Relaxed structures from a DFT study of gaseous Se(SiMe3)2; name: bis(trimethylsilyl)selenium

They can include metastable forms and fragments. An ion may have rearranged or come apart. Learned potentials proposed many of the starting structures.

The neutral form of Se(SiMe3)2 (6 C, 18 H, 1 Se and 2 Si atoms, singlet), relaxed in ωB97X-D3(BJ):
27
pbc="F F F"
Se 1.283 -0.086 1.139
C -2.12 0.262 0.735
Si -0.58 1.218 1.192
C -0.381 2.696 0.065
C -0.697 1.794 2.966
H -2.113 -0.063 -0.316
H -2.234 -0.629 1.371
H -3.006 0.903 0.881
H -1.257 3.361 0.15
H -0.279 2.397 -0.987
H 0.516 3.271 0.343
H 0.22 2.326 3.266
H -0.834 0.942 3.648
H -1.549 2.482 3.094
C 0.463 -0.151 -2.207
Si 1.023 -1.248 -0.799
C 2.723 -1.93 -1.167
C -0.181 -2.658 -0.564
H 1.146 0.702 -2.337
H -0.553 0.241 -2.051
H 0.458 -0.733 -3.143
H 3.447 -1.117 -1.329
H 3.087 -2.547 -0.331
H 2.7 -2.559 -2.072
H -1.189 -2.298 -0.315
H -0.248 -3.26 -1.486
H 0.155 -3.315 0.253

The cation of Se(SiMe3)2 (6 C, 18 H, 1 Se and 2 Si atoms, charge +1, doublet), relaxed in ωB97X-D3(BJ):
27
pbc="F F F"
Se -0.074 -1.041 1.239
C -1.685 1.535 -0.362
Si -0.821 1.224 1.246
C 0.755 2.169 1.489
C -1.95 1.251 2.71
H -1.016 1.477 -1.231
H -2.531 0.847 -0.511
H -2.097 2.558 -0.328
H 0.494 3.236 1.596
H 1.444 2.076 0.638
H 1.278 1.864 2.408
H -1.425 0.968 3.635
H -2.813 0.581 2.575
H -2.339 2.275 2.843
C 1.81 -0.017 -1.438
Si 0.802 -1.487 -0.934
C 1.808 -3.009 -0.637
C -0.727 -1.779 -1.941
H 2.621 0.187 -0.722
H 1.21 0.893 -1.572
H 2.28 -0.251 -2.408
H 2.637 -2.824 0.063
H 1.193 -3.833 -0.245
H 2.246 -3.341 -1.594
H -1.348 -0.878 -2.045
H -0.409 -2.087 -2.951
H -1.341 -2.592 -1.526

The anion of Se(SiMe3)2 (6 C, 18 H, 1 Se and 2 Si atoms, charge -1, doublet), relaxed in ωB97X-D3(BJ):
27
pbc="F F F"
Se 1.703 0.445 1.249
C -0.287 2.786 2.678
Si -0.208 1.549 1.246
C -1.725 0.439 1.444
C -0.485 2.556 -0.328
H -0.195 2.26 3.643
H 0.546 3.504 2.608
H -1.238 3.349 2.673
H -2.652 1.038 1.514
H -1.634 -0.176 2.354
H -1.814 -0.242 0.583
H -0.485 1.882 -1.2
H 0.331 3.284 -0.462
H -1.446 3.101 -0.298
C -0.47 -1.567 -2.523
Si 0.65 -1.24 -0.984
C 2.405 -1.537 -1.651
C 0.262 -2.712 0.155
H -0.283 -0.825 -3.317
H -1.539 -1.506 -2.256
H -0.282 -2.574 -2.946
H 2.704 -0.734 -2.345
H 3.131 -1.546 -0.823
H 2.464 -2.5 -2.191
H -0.766 -2.651 0.549
H 0.363 -3.669 -0.391
H 0.948 -2.715 1.016
